Relaxed structures from a DFT study of a regular O atom near the interface of amorphous SiO2 on amorphous InGaZnO4 (model 2)

They can include metastable forms and reference structures, such as a clean host or a free molecule. Learned potentials proposed many of the starting structures, and made any amorphous part.

A reaction's end (Ga20HIn20O150Si35Zn20, charge +1), relaxed in r2SCAN:
246
Lattice="11 0 0 0 11 0 0 0 26.7144" pbc="T T T"
In 8.391 5.781 0.071
In 10.985 9.043 0.052
Zn 9.023 1.18 0.236
O 6.987 1.456 0.17
O 3.531 9.048 0.153
O 7.253 3.951 0.536
Zn 10.739 3.531 0.604
O 6.703 6.902 0.731
Zn 5.881 0.159 0.941
O 6.79 9.479 0.894
O 9.736 10.562 0.99
Ga 2.547 10.51 1.09
Zn 2.657 7.555 1.222
O 9.733 7.836 1.297
Zn 2.372 2.549 1.704
O 3.949 6.234 1.68
O 4.223 0.063 1.784
O 9.567 2.431 1.819
O 1.444 9.173 1.808
O 1.039 4.077 2.008
O 1.616 0.85 2.139
O 9.078 5.346 2.088
Zn 10.701 6.58 2.344
In 8.485 9.256 2.254
Zn 10.565 0.73 2.437
In 7.901 3.461 2.586
In 5.715 6.668 2.571
O 3.504 3.309 3.007
O 1.481 6.83 2.95
In 2.827 5.238 3.17
O 6.609 2.043 3.391
O 7.458 7.668 3.433
Ga 4.57 10.279 3.45
O 8.943 10.847 3.544
O 6.756 5.089 3.634
Ga 1.632 8.587 3.624
O 3.541 8.767 3.699
In 0.048 3.592 3.761
Ga 8.489 6.015 3.822
O 6.37 10.227 3.751
Zn 4.823 2.409 4.031
Zn 1.927 0.794 4.182
O 0.206 1.641 4.294
Ga 7.375 0.703 4.431
O 9.162 4.092 4.411
O 4.433 6.259 4.398
O 10.053 6.79 4.414
O 3.845 0.636 4.481
O 0.922 10.005 4.609
Zn 10.088 0.117 5.146
O 1.527 4.628 5.097
Zn 6.893 8.716 5.078
Ga 5.734 5.166 5.314
Ga 3.734 7.728 5.426
O 4.569 3.666 5.632
O 1.805 7.776 5.554
O 8.642 1.385 5.67
O 5.026 9.043 5.953
Ga 2.77 3.628 6.126
In 0.224 6.33 6.092
O 6.676 6.766 6.077
O 8.286 9.617 6.102
O 6.163 0.987 6.229
O 2.452 1.808 6.394
In 9.067 3.288 6.442
O 7.043 4.247 6.39
Ga 1.093 9.45 6.446
In 4.283 0.097 6.5
O 10.975 10.936 6.924
O 4.052 6.675 6.995
O 9.553 5.335 7.086
Zn 6.143 2.716 7.227
Zn 7.839 0.411 7.277
Ga 7.763 5.823 7.257
O 2.672 9.905 7.275
Ga 0.906 1.422 7.392
Zn 5.628 7.799 7.446
O 10.92 2.98 7.45
O 10.849 8.316 7.451
Ga 9.046 8.886 7.566
O 2.734 4.141 7.938
O 8.038 2.295 8.147
O 1.138 6.146 8.118
Ga 3.039 6.069 8.35
O 8.172 7.451 8.329
O 4.437 0.606 8.595
Zn 0.751 4.287 8.559
Zn 3.367 2.439 8.798
O 8.344 10.148 8.797
O 5.391 3.074 8.973
O 7.267 5.223 9.019
O 5.404 8.714 9.049
O 1.651 1.412 9.089
Ga 0.629 7.758 9.206
In 3.546 9.704 9.161
O 2.57 7.739 9.554
O 4.213 5.776 9.791
Ga 8.689 6.234 9.753
Ga 8.498 2.556 9.867
Ga 5.691 4.655 9.859
O 0.396 9.458 10.111
Zn 9.783 10.543 10.063
O 9.932 1.477 10.182
O 10.357 6.87 10.208
In 7.008 8.95 10.295
In 5.239 1.317 10.444
Ga 0.665 1.958 10.506
O 0.995 3.834 10.687
O 9.106 4.277 10.706
O 3.642 2.62 10.802
O 3.453 10.578 11.048
O 7.25 2.049 11.143
Ga 3.701 7.074 11.134
O 7.877 7.128 11.16
O 6.026 10.571 11.344
H 8.443 4.389 11.415
Ga 2.723 3.913 11.601
O 8.684 9.716 11.556
O 5.989 4.722 11.685
In 1.544 10.095 11.732
O 5.296 7.848 11.872
Zn 10.706 4.681 11.995
O 0.894 1.095 12.086
O 2.982 5.662 12.202
In 9.652 7.931 12.241
O 2.711 8.26 12.287
In 7.528 0.311 12.536
Zn 6.806 3.344 12.739
In 6.671 6.41 12.761
In 4.378 9.634 12.76
O 10.803 6.327 12.874
Zn 1.47 7.093 13.217
O 0.295 9.058 13.3
O 2.51 3.415 13.364
O 6.092 1.816 13.525
O 8.068 4.682 13.484
O 10.354 3.458 13.626
O 8.968 0.732 13.838
O 8.174 7.528 13.819
O 2.419 10.504 13.789
In 0.933 2.055 13.901
O 5.62 10.453 14.196
In 3.406 5.038 14.261
O 5.248 6.164 14.379
Si 1.125 9.855 14.485
Si 9.156 4.073 14.569
Si 5.568 0.959 14.807
O 0.144 0.064 14.995
O 2.15 6.489 15.086
Si 9.498 10.98 15.137
O 4.102 1.468 15.27
Si 8.161 8.082 15.342
O 8.926 9.492 15.284
O 8.268 3.002 15.407
O 4.021 8.209 15.573
O 1.623 2.487 15.727
O 9.803 5.013 15.739
Si 5.282 7.191 15.675
O 1.437 8.91 15.746
O 6.589 8.096 15.756
O 6.569 1.142 16.078
O 3.868 3.953 16.143
Si 2.521 7.759 16.053
Si 3.136 2.391 16.165
O 9.161 0.772 16.492
Si 7.965 1.853 16.503
O 8.88 7.253 16.504
O 5.075 6.191 16.929
Si 9.37 5.833 17.08
Si 4.631 4.722 17.426
O 2.564 7.521 17.629
O 3.139 1.945 17.697
O 5.892 3.862 17.864
O 8.181 5.085 17.881
O 7.979 2.438 18.001
O 10.53 6.136 18.163
O 0.726 0.773 18.418
Si 7.379 3.839 18.52
O 3.607 4.829 18.641
Si 1.988 1.764 18.814
Si 2.563 7.915 19.204
O 1.367 3.183 19.267
O 9.841 9.769 19.262
O 2.979 9.45 19.47
Si 10.834 0.04 19.576
Si 10.833 6.538 19.716
O 1.105 7.527 19.753
O 2.863 1.077 19.993
O 3.626 7.03 20.018
O 7.364 3.875 20.126
Si 3.778 5.439 20.147
O 9.912 1.129 20.366
O 9.665 7.418 20.433
O 0.111 5.149 20.519
Si 2.538 10.595 20.544
Si 9.266 8.982 20.61
O 0.941 10.487 20.635
Si 1.238 3.986 20.669
O 5.245 5.223 20.709
O 2.642 4.722 21.032
O 7.675 9.044 20.972
Si 6.485 4.45 21.367
Si 9.378 0.583 21.807
O 0.966 2.86 21.794
O 9.802 9.969 21.843
O 7.756 0.537 21.904
O 3.171 10.476 21.996
O 7.332 5.484 22.24
Si 7.221 10.011 22.228
O 5.871 3.248 22.252
O 5.63 9.879 22.32
O 10.026 1.506 22.96
Si 4.386 10.616 23.027
Si 0.447 2.261 23.193
O 4.861 1.112 23.387
O 9.608 4.984 23.398
O 8.813 7.404 23.363
Si 8.249 5.881 23.51
Si 5.306 2.637 23.616
O 7.821 9.726 23.718
O 1.378 1.22 24.037
O 3.955 3.38 24.187
O 0.461 3.48 24.239
O 0.93 6.011 24.276
Si 8.864 8.667 24.378
O 3.883 9.928 24.391
Si 10.767 4.899 24.494
O 6.457 2.818 24.758
O 3.206 7.356 24.806
O 10.298 9.184 24.833
O 7.539 5.632 24.911
Si 2.044 6.381 25.39
O 5.579 8.32 25.443
Si 3.998 8.661 25.372
Si 1.207 1.272 25.661
Si 3.464 3.537 25.717
O 8.163 8.172 25.79
O 2.741 4.966 25.918
O 10.227 4.92 26.047
O 10.793 1.841 26.214
O 2.389 2.365 26.259
O 1.53 10.808 26.262
Si 6.369 2.914 26.377
Si 6.736 8.247 26.537
O 1.289 7.155 26.595
O 4.762 3.195 26.677

A reaction's end (Ga20HIn20O150Si35Zn20, charge +1), relaxed in r2SCAN:
246
Lattice="11 0 0 0 11 0 0 0 26.7144" pbc="T T T"
In 8.384 5.777 0.076
In 10.969 9.046 0.062
Zn 9.007 1.183 0.243
O 6.975 1.459 0.176
O 3.513 9.055 0.155
O 7.235 3.959 0.546
Zn 10.725 3.527 0.612
O 6.707 6.904 0.747
Zn 5.871 0.16 0.946
O 6.783 9.48 0.9
O 9.723 10.568 1.004
Ga 2.53 10.525 1.092
Zn 2.641 7.571 1.23
O 9.713 7.836 1.31
Zn 2.347 2.566 1.71
O 3.936 6.25 1.688
O 4.212 0.064 1.78
O 9.537 2.44 1.815
O 1.415 9.188 1.8
O 1.011 4.097 2.017
O 1.613 0.862 2.146
O 9.058 5.351 2.112
Zn 10.684 6.574 2.349
In 8.469 9.258 2.27
Zn 10.561 0.746 2.433
In 7.883 3.471 2.596
In 5.704 6.67 2.58
O 1.457 6.85 2.95
O 3.485 3.333 3
In 2.805 5.258 3.174
O 6.585 2.055 3.382
Ga 4.543 10.28 3.447
O 7.438 7.67 3.465
Ga 1.583 8.614 3.618
O 8.911 10.842 3.559
O 6.737 5.098 3.664
O 3.492 8.78 3.689
In 0.032 3.633 3.785
Ga 8.473 6.025 3.849
O 6.343 10.226 3.751
Zn 4.798 2.426 4.027
Zn 1.913 0.849 4.221
O 0.168 1.668 4.248
Ga 7.345 0.711 4.422
O 4.418 6.282 4.404
O 3.842 0.651 4.472
O 9.146 4.127 4.454
O 10.035 6.786 4.459
O 0.887 10.042 4.599
Zn 10.08 0.166 5.129
O 1.504 4.67 5.098
Zn 6.851 8.726 5.098
Ga 5.696 5.177 5.331
Ga 3.667 7.74 5.411
O 8.621 1.414 5.641
O 4.539 3.675 5.629
O 1.744 7.806 5.553
O 4.973 9.044 5.928
Ga 2.728 3.647 6.135
In 0.197 6.347 6.144
O 6.16 0.99 6.215
O 6.62 6.788 6.167
O 8.241 9.572 6.153
O 2.366 1.823 6.29
O 7.011 4.271 6.417
Ga 1.044 9.495 6.435
In 4.276 0.104 6.481
In 9.024 3.322 6.456
O 10.943 10.986 6.917
O 3.942 6.67 6.981
Zn 7.87 0.436 7.247
Zn 6.126 2.711 7.217
O 2.64 9.932 7.24
O 9.471 5.437 7.254
Ga 0.872 1.487 7.377
O 10.896 3.053 7.409
Ga 7.646 5.83 7.36
Zn 5.481 7.801 7.446
O 10.823 8.341 7.465
Ga 9.009 8.857 7.617
O 2.709 4.122 7.93
O 8.045 2.3 8.135
O 1.067 6.122 8.183
Ga 2.972 5.979 8.34
O 4.414 0.666 8.555
O 8.106 7.529 8.594
Zn 3.337 2.488 8.828
Zn 0.329 4.376 8.758
O 8.375 10.227 8.778
O 5.404 3.118 8.961
O 5.322 8.801 8.993
O 1.659 1.409 9.052
O 7.239 5.238 9.103
In 3.459 9.791 9.14
Ga 0.669 7.827 9.207
O 2.579 7.76 9.543
Ga 8.89 6.042 9.7
Ga 8.665 2.663 9.802
O 4.208 5.777 9.762
Ga 5.684 4.66 9.927
Zn 9.835 10.523 10.043
O 9.628 4.293 10.128
In 7.01 9.038 10.095
O 0.516 9.57 10.056
O 9.985 1.445 10.212
O 10.346 7.091 10.229
In 5.357 1.407 10.341
Ga 0.729 1.933 10.516
O 3.716 2.601 10.814
O 1.135 3.777 10.761
O 3.479 10.601 11.039
O 7.386 2.15 11.088
Ga 3.738 7.091 11.067
O 6.094 10.653 11.224
O 8.233 6.364 11.485
O 8.631 9.515 11.462
Ga 2.833 3.911 11.631
O 5.447 7.876 11.705
O 5.864 4.723 11.78
In 1.597 10.085 11.758
Zn 10.724 4.595 11.916
O 0.953 1.073 12.1
H 8.52 5.604 12.054
O 3.057 5.683 12.213
In 9.726 7.871 12.272
O 2.84 8.257 12.288
In 7.588 0.338 12.439
Zn 6.951 3.38 12.655
In 4.464 9.673 12.667
O 10.896 6.244 12.828
In 6.556 6.446 12.818
Zn 1.564 7.036 13.166
O 0.365 9.003 13.293
O 2.618 3.406 13.39
O 6.209 1.836 13.475
O 8.159 4.687 13.51
O 10.409 3.411 13.597
O 9.013 0.605 13.779
O 8.131 7.562 13.802
O 2.47 10.47 13.8
In 1.022 2.048 13.892
O 5.683 10.467 14.111
In 3.45 5.042 14.289
O 5.234 6.244 14.439
Si 1.174 9.826 14.491
Si 9.241 4.036 14.572
Si 5.644 0.975 14.737
O 0.188 0.041 14.967
O 2.201 6.506 15.085
Si 9.547 10.922 15.114
O 4.181 1.487 15.221
Si 8.173 8.064 15.346
O 9.03 9.421 15.324
O 8.343 2.967 15.398
O 1.692 2.471 15.723
O 4.038 8.249 15.693
O 9.909 4.95 15.753
Si 5.301 7.244 15.76
O 6.612 8.149 15.799
O 1.446 8.902 15.775
O 6.624 1.112 16.029
Si 3.211 2.378 16.147
O 3.935 3.948 16.15
Si 2.53 7.755 16.091
O 9.204 0.733 16.456
Si 8.013 1.816 16.482
O 8.853 7.145 16.459
O 5.135 6.194 16.977
Si 9.43 5.778 17.075
Si 4.688 4.712 17.441
O 3.196 1.91 17.675
O 2.533 7.473 17.66
O 5.951 3.851 17.866
O 8.281 5.001 17.904
O 8.002 2.373 17.992
O 10.574 6.166 18.15
O 0.764 0.75 18.401
Si 7.433 3.781 18.529
O 3.645 4.798 18.639
Si 2.034 1.738 18.788
O 1.411 3.155 19.249
Si 2.577 7.887 19.23
O 9.872 9.75 19.253
O 3.003 9.421 19.481
Si 10.864 0.025 19.561
Si 10.854 6.526 19.72
O 1.129 7.508 19.811
O 2.904 1.052 19.971
O 3.658 7.003 20.02
O 7.397 3.821 20.136
Si 3.806 5.411 20.144
O 9.935 1.115 20.343
O 9.678 7.401 20.43
O 0.125 5.115 20.49
Si 2.564 10.58 20.541
Si 1.262 3.961 20.649
Si 9.287 8.969 20.603
O 0.966 10.483 20.629
O 5.276 5.187 20.692
O 2.66 4.702 21.023
O 7.694 9.036 20.962
Si 6.509 4.416 21.366
Si 9.395 0.576 21.785
O 0.985 2.842 21.782
O 9.82 9.962 21.831
O 7.772 0.529 21.879
O 3.184 10.475 21.998
O 7.342 5.463 22.237
Si 7.235 10.007 22.214
O 5.879 3.228 22.257
O 5.643 9.879 22.31
O 10.033 1.505 22.938
Si 4.401 10.608 23.029
Si 0.452 2.257 23.182
O 4.874 1.103 23.402
O 9.607 4.982 23.399
O 8.804 7.4 23.363
Si 8.248 5.874 23.511
Si 5.308 2.631 23.625
O 7.83 9.729 23.707
O 1.373 1.217 24.037
O 3.953 3.372 24.188
O 0.46 3.479 24.227
O 0.923 6.01 24.284
Si 8.859 8.663 24.378
O 3.893 9.919 24.389
Si 10.764 4.894 24.496
O 6.456 2.825 24.767
O 3.193 7.358 24.813
O 10.294 9.175 24.838
O 7.536 5.63 24.913
Si 2.034 6.381 25.399
Si 3.989 8.659 25.38
O 5.568 8.307 25.46
Si 1.195 1.277 25.661
Si 3.456 3.535 25.717
O 8.153 8.174 25.789
O 2.738 4.966 25.919
O 10.217 4.912 26.049
O 10.779 1.844 26.213
O 2.374 2.371 26.259
O 1.516 10.814 26.263
Si 6.359 2.918 26.386
Si 6.731 8.246 26.546
O 1.276 7.151 26.604
O 4.751 3.193 26.68

A reaction's end (Ga20HIn20O150Si35Zn20, charge +1), relaxed in r2SCAN:
246
Lattice="11 0 0 0 11 0 0 0 26.7144" pbc="T T T"
In 0.002 9.059 0.038
In 8.414 5.819 0.069
Zn 9.042 1.192 0.242
O 7.011 1.48 0.169
O 3.536 9.066 0.157
O 7.267 3.977 0.523
Zn 10.761 3.545 0.577
O 6.713 6.927 0.726
Zn 5.901 0.189 0.949
O 6.804 9.504 0.888
O 9.755 10.571 0.988
Ga 2.557 10.525 1.105
Zn 2.667 7.575 1.228
O 9.738 7.833 1.257
Zn 2.4 2.537 1.704
O 3.961 6.251 1.661
O 4.241 0.084 1.783
O 9.597 2.453 1.825
O 1.449 9.184 1.815
O 1.07 4.082 1.973
O 9.102 5.355 2.073
O 1.636 0.853 2.167
In 8.501 9.252 2.237
Zn 10.727 6.602 2.312
Zn 10.588 0.717 2.444
In 7.904 3.473 2.561
In 5.723 6.682 2.564
O 3.555 3.32 2.961
O 1.495 6.841 2.962
In 2.843 5.234 3.136
O 6.629 2.034 3.358
O 7.476 7.677 3.421
Ga 4.584 10.298 3.449
O 8.957 10.826 3.54
O 6.768 5.096 3.615
Ga 1.657 8.615 3.633
In 0.027 3.572 3.682
O 3.569 8.779 3.685
Ga 8.502 6.022 3.799
O 6.382 10.226 3.754
Zn 4.844 2.407 4.01
Zn 1.925 0.835 4.26
O 0.175 1.644 4.274
Ga 7.392 0.699 4.403
O 9.167 4.104 4.388
O 4.454 6.265 4.38
O 10.062 6.826 4.367
O 3.864 0.646 4.492
O 0.925 10.023 4.632
O 1.552 4.603 5.025
Zn 6.932 8.723 5.079
Zn 10.096 0.103 5.152
Ga 5.748 5.17 5.303
Ga 3.769 7.733 5.418
O 1.843 7.816 5.522
O 4.592 3.654 5.598
O 8.638 1.366 5.652
In 0.339 6.307 5.918
O 5.059 9.041 5.953
Ga 2.781 3.604 6.1
O 6.726 6.772 6.05
O 8.312 9.623 6.137
O 6.167 0.991 6.231
O 2.359 1.801 6.319
In 9.055 3.257 6.399
O 7.069 4.25 6.382
In 4.307 0.084 6.503
Ga 1.098 9.483 6.476
O 10.978 10.978 6.939
O 9.62 5.326 6.991
O 4.116 6.658 6.973
Zn 6.137 2.724 7.217
Ga 7.823 5.836 7.22
Zn 7.828 0.39 7.279
O 2.701 9.889 7.267
Ga 0.868 1.494 7.432
Zn 5.667 7.787 7.438
O 10.855 3.029 7.533
O 10.891 8.384 7.546
Ga 9.079 8.908 7.611
O 2.836 4.079 7.884
O 1.273 6.175 7.872
O 8.025 2.249 8.147
Ga 3.091 5.919 8.262
O 8.251 7.425 8.312
Zn 0.099 4.686 8.462
O 4.419 0.614 8.598
Zn 3.307 2.445 8.836
O 8.307 10.118 8.851
O 5.426 3.077 8.979
O 7.264 5.252 8.973
O 5.411 8.71 9.034
O 1.638 1.343 9.109
Ga 0.63 7.59 9.177
In 3.553 9.683 9.152
O 2.507 7.743 9.605
Ga 8.688 6.2 9.737
O 10.519 6.152 9.743
Ga 5.704 4.673 9.829
O 4.228 5.793 9.764
Ga 8.496 2.449 9.876
O 9.945 1.385 10.164
Zn 9.689 10.485 10.182
In 5.277 1.369 10.396
In 6.935 8.955 10.368
Ga 0.665 1.915 10.534
O 0.016 9.002 10.478
O 9.003 4.157 10.716
O 3.661 2.625 10.812
O 0.963 3.722 10.89
O 3.314 10.501 11.027
Ga 3.688 7.055 11.125
O 7.245 1.999 11.182
H 8.203 4.326 11.247
O 8.043 7.166 11.155
O 5.901 10.601 11.363
O 6.154 4.748 11.624
Ga 2.687 3.86 11.653
O 8.526 9.773 11.669
In 1.47 9.965 11.75
O 5.347 7.846 11.828
Zn 10.588 4.666 11.959
O 0.843 0.988 12.107
O 3.023 5.619 12.206
In 9.659 8.095 12.333
O 2.747 8.208 12.348
In 7.391 0.312 12.648
O 10.809 6.409 12.627
Zn 6.849 3.359 12.766
In 6.74 6.425 12.755
In 4.337 9.659 12.751
Zn 1.455 7.05 13.234
O 2.581 3.373 13.428
O 0.325 9.025 13.414
O 6.054 1.903 13.598
O 8.05 4.703 13.576
O 10.349 3.482 13.657
O 2.446 10.485 13.81
O 8.928 0.719 13.877
In 0.929 2.062 13.876
O 8.2 7.54 13.853
O 5.645 10.507 14.164
In 3.437 5.051 14.267
O 5.274 6.192 14.355
Si 9.16 4.075 14.62
Si 1.162 9.877 14.552
Si 5.552 0.993 14.85
O 0.15 0.081 15.012
O 2.149 6.503 15.091
Si 9.503 10.984 15.163
O 4.076 1.436 15.325
O 8.966 9.479 15.317
Si 8.17 8.089 15.381
O 8.296 2.995 15.468
O 4.034 8.207 15.584
O 1.594 2.473 15.728
Si 5.299 7.195 15.669
O 9.824 5.03 15.769
O 6.593 8.123 15.764
O 1.475 8.947 15.824
O 6.566 1.142 16.112
O 3.865 3.953 16.147
Si 2.537 7.763 16.075
Si 3.105 2.4 16.171
O 9.158 0.749 16.534
Si 7.97 1.838 16.544
O 8.858 7.246 16.549
O 5.1 6.175 16.908
Si 9.374 5.831 17.114
Si 4.639 4.718 17.428
O 2.595 7.498 17.647
O 3.117 1.984 17.711
O 5.895 3.855 17.878
O 8.192 5.063 17.903
O 7.972 2.415 18.045
O 10.533 6.143 18.192
O 0.713 0.791 18.422
Si 7.379 3.825 18.542
O 3.617 4.851 18.642
Si 1.969 1.786 18.824
Si 2.573 7.924 19.214
O 1.347 3.204 19.278
O 9.829 9.784 19.268
O 2.989 9.462 19.468
Si 10.827 0.051 19.579
Si 10.841 6.559 19.74
O 1.107 7.554 19.755
O 2.848 1.093 19.997
O 3.623 7.041 20.046
O 7.37 3.873 20.146
Si 3.787 5.449 20.153
O 9.916 1.144 20.376
O 9.669 7.436 20.451
Si 2.535 10.605 20.54
O 0.128 5.177 20.552
Si 9.263 8.998 20.62
O 0.939 10.485 20.627
Si 1.244 4.002 20.684
O 5.258 5.24 20.706
O 2.659 4.719 21.038
O 7.672 9.061 20.977
Si 6.488 4.461 21.377
Si 9.377 0.6 21.815
O 0.97 2.87 21.803
O 7.753 0.555 21.905
O 9.8 9.986 21.851
O 3.168 10.491 21.993
O 7.335 5.494 22.249
Si 7.217 10.03 22.23
O 5.862 3.261 22.253
O 5.626 9.895 22.322
O 10.026 1.52 22.97
Si 4.38 10.629 23.028
Si 0.449 2.271 23.2
O 4.858 1.123 23.394
O 9.624 5.01 23.39
O 8.815 7.426 23.357
Si 8.261 5.9 23.509
Si 5.305 2.648 23.618
O 7.82 9.748 23.718
O 1.383 1.227 24.038
O 3.958 3.394 24.189
O 0.466 3.493 24.244
O 0.95 6.024 24.273
Si 8.867 8.689 24.371
O 3.871 9.94 24.388
Si 10.781 4.918 24.487
O 6.465 2.83 24.751
O 3.22 7.365 24.816
O 10.304 9.206 24.823
O 7.558 5.65 24.913
Si 2.057 6.39 25.396
O 5.585 8.349 25.44
Si 4.001 8.679 25.376
Si 1.22 1.279 25.662
Si 3.474 3.546 25.721
O 8.168 8.194 25.782
O 2.747 4.973 25.925
O 10.24 4.943 26.039
O 10.804 1.849 26.21
O 2.402 2.368 26.257
O 1.538 10.818 26.272
Si 6.385 2.934 26.37
Si 6.742 8.272 26.531
O 1.298 7.168 26.597
O 4.777 3.206 26.674

A reaction's end (Ga20HIn20O150Si35Zn20, charge +1), relaxed in HSE06:
246
Lattice="11 0 0 0 11 0 0 0 26.7144" pbc="T T T"
In 8.357 5.686 0.021
In 0.018 9.049 0.061
O 3.565 9.074 0.131
Zn 9.02 1.158 0.199
O 6.964 1.411 0.16
O 7.231 3.908 0.536
Zn 10.73 3.514 0.604
O 6.734 6.862 0.718
Zn 5.883 0.079 0.915
O 6.848 9.435 0.891
O 9.766 10.566 0.969
Ga 2.561 10.546 1.094
Zn 2.705 7.599 1.228
O 9.81 7.878 1.346
O 9.521 2.413 1.749
Zn 2.349 2.592 1.728
O 3.994 6.279 1.714
O 4.242 0.045 1.791
O 1.485 9.196 1.803
O 0.997 4.104 2.021
O 9.068 5.349 2.045
O 1.646 0.875 2.148
In 8.539 9.251 2.247
Zn 10.751 6.538 2.297
Zn 10.58 0.767 2.405
In 7.922 3.454 2.58
In 5.763 6.675 2.575
O 1.512 6.855 2.949
O 3.481 3.355 3.031
In 2.868 5.293 3.19
O 6.621 2.064 3.389
O 7.481 7.669 3.433
Ga 4.563 10.29 3.468
O 8.943 10.842 3.514
O 6.779 5.104 3.638
Ga 1.643 8.616 3.621
O 3.539 8.784 3.722
In 0.098 3.642 3.817
Ga 8.518 6.02 3.78
O 6.361 10.227 3.76
Zn 4.823 2.422 4.019
Zn 1.924 0.85 4.237
O 0.168 1.67 4.224
Ga 7.387 0.692 4.376
O 9.174 4.09 4.375
O 4.45 6.285 4.43
O 10.084 6.736 4.408
O 3.867 0.65 4.5
O 0.93 10.033 4.606
Zn 10.096 0.138 5.12
O 1.546 4.687 5.092
Zn 6.886 8.714 5.086
Ga 5.761 5.184 5.31
Ga 3.718 7.742 5.45
O 8.62 1.378 5.623
O 4.603 3.685 5.609
O 1.795 7.813 5.551
O 5.025 9.044 5.955
Ga 2.791 3.656 6.103
In 0.266 6.373 6.085
O 6.642 6.775 6.133
O 8.308 9.603 6.072
O 6.156 1.005 6.256
O 2.35 1.858 6.251
In 9.012 3.283 6.37
O 7.069 4.283 6.402
Ga 1.105 9.52 6.446
In 4.317 0.086 6.505
O 10.995 0.007 6.902
O 9.557 5.369 7.118
O 3.946 6.74 7.067
Zn 7.845 0.441 7.242
Zn 6.133 2.749 7.219
Ga 7.743 5.854 7.309
O 2.696 9.927 7.27
Ga 0.874 1.542 7.359
O 10.848 3.06 7.383
O 10.875 8.358 7.43
Zn 5.548 7.796 7.476
Ga 9.067 8.881 7.527
O 2.828 4.136 7.87
O 8.032 2.329 8.115
O 1.064 6.137 8.196
Ga 2.959 5.945 8.356
O 8.212 7.473 8.353
O 4.399 0.676 8.591
Zn 10.906 4.579 8.595
O 8.39 10.185 8.732
Zn 3.321 2.517 8.836
O 1.636 1.49 9.037
O 5.45 3.123 8.995
O 5.414 8.832 9.017
O 7.144 5.355 9.057
Ga 0.619 7.84 9.207
In 3.528 9.769 9.17
O 2.527 7.812 9.609
Ga 8.594 2.756 9.782
Ga 8.662 6.236 9.823
Ga 5.627 4.708 9.896
O 4.084 5.747 9.874
O 0.461 9.584 10.014
Zn 9.848 10.638 9.963
O 9.939 1.562 10.132
In 7.088 9.082 10.141
O 9.453 4.441 10.162
O 10.284 7.108 10.25
In 5.324 1.429 10.356
Ga 0.674 2.031 10.465
O 3.732 2.703 10.807
O 1.049 3.822 10.854
O 7.393 2.204 11.13
Ga 3.496 7.141 11.144
O 3.386 10.612 11.058
O 7.793 7.245 11.153
O 6.079 10.691 11.242
O 8.722 9.78 11.474
Ga 2.758 3.963 11.619
O 6.039 4.803 11.738
In 1.472 10.107 11.741
O 5.111 7.956 11.769
Zn 10.639 4.64 11.95
O 0.84 1.086 12.002
In 9.609 7.954 12.201
O 2.897 5.726 12.27
In 7.639 0.425 12.383
O 2.613 8.351 12.405
In 6.407 6.63 12.614
Zn 6.905 3.419 12.699
In 4.363 9.733 12.658
O 10.694 6.292 12.863
Zn 1.372 7.07 13.264
O 0.192 9.069 13.281
O 2.721 3.382 13.367
O 6.219 1.847 13.488
O 10.53 3.251 13.666
In 1.253 1.899 13.831
O 8.106 7.131 13.831
O 8.269 4.444 13.939
H 8.37 5.425 13.904
O 2.11 10.762 13.869
O 8.516 0.166 14.115
O 5.449 10.5 14.158
In 3.393 5.048 14.304
O 5.207 6.206 14.359
Si 0.93 9.879 14.52
Si 5.566 1.006 14.724
Si 9.512 3.702 14.833
O 2.129 6.478 15.099
O 4.11 1.573 15.16
O 10.876 10.92 15.165
Si 9.295 10.546 15.331
Si 8.124 7.706 15.369
O 9.142 8.936 15.417
O 8.722 2.559 15.633
O 3.996 8.227 15.587
O 1.673 2.528 15.695
Si 5.25 7.216 15.667
O 6.584 8.092 15.695
O 1.415 8.887 15.68
O 10.133 4.723 15.932
Si 2.496 7.766 16.037
O 6.472 1.195 16.051
Si 3.181 2.425 16.15
O 3.928 3.973 16.175
O 8.543 6.633 16.471
Si 7.938 1.53 16.624
O 8.8 0.175 16.726
O 5.069 6.224 16.922
Si 9.505 5.555 17.188
Si 4.771 4.719 17.412
O 2.514 7.531 17.61
O 3.187 1.907 17.657
O 6.141 3.966 17.684
O 7.85 2.123 18.114
O 8.62 4.628 18.143
O 10.574 6.284 18.145
O 0.771 0.783 18.417
Si 7.457 3.611 18.572
O 3.842 4.715 18.698
Si 2.052 1.754 18.794
Si 2.606 7.914 19.18
O 1.457 3.182 19.251
O 9.912 9.765 19.273
O 3.028 9.444 19.439
Si 10.891 0.043 19.578
Si 10.892 6.57 19.725
O 1.184 7.522 19.807
O 3.712 7.018 19.908
O 2.933 1.064 19.962
O 7.221 3.696 20.146
Si 3.868 5.444 20.154
O 9.964 1.13 20.36
O 0.149 5.138 20.453
O 9.736 7.436 20.466
Si 2.602 10.587 20.517
Si 1.295 4.001 20.641
Si 9.333 8.997 20.624
O 1.007 10.499 20.627
O 5.285 5.3 20.84
O 2.676 4.773 20.996
O 7.744 9.062 20.974
Si 6.484 4.402 21.4
Si 9.438 0.597 21.807
O 1.027 2.894 21.785
O 9.868 9.989 21.847
O 7.821 0.542 21.924
O 3.243 10.447 21.957
O 7.455 5.386 22.187
Si 7.292 10.015 22.238
O 5.832 3.242 22.295
O 5.703 9.889 22.323
O 10.086 1.54 22.938
Si 4.434 10.591 23.012
Si 0.506 2.286 23.181
O 8.824 7.379 23.343
O 4.859 1.091 23.402
O 9.687 4.989 23.389
Si 8.307 5.842 23.476
Si 5.284 2.613 23.647
O 7.888 9.71 23.722
O 1.416 1.232 24.029
O 3.939 3.354 24.21
O 0.525 3.493 24.239
O 0.98 6.015 24.299
Si 8.904 8.623 24.376
O 3.92 9.883 24.354
Si 10.822 4.903 24.503
O 6.439 2.789 24.776
O 3.26 7.335 24.821
O 10.337 9.118 24.842
O 7.563 5.575 24.852
Si 2.089 6.382 25.412
Si 4.039 8.65 25.369
O 5.62 8.315 25.453
Si 1.218 1.284 25.651
Si 3.463 3.528 25.737
O 8.2 8.111 25.778
O 2.778 4.97 25.947
O 10.242 4.916 26.038
O 10.796 1.84 26.178
O 2.374 2.382 26.274
O 1.552 10.828 26.26
Si 6.349 2.864 26.391
Si 6.782 8.209 26.534
O 1.339 7.162 26.608
O 4.752 3.164 26.694
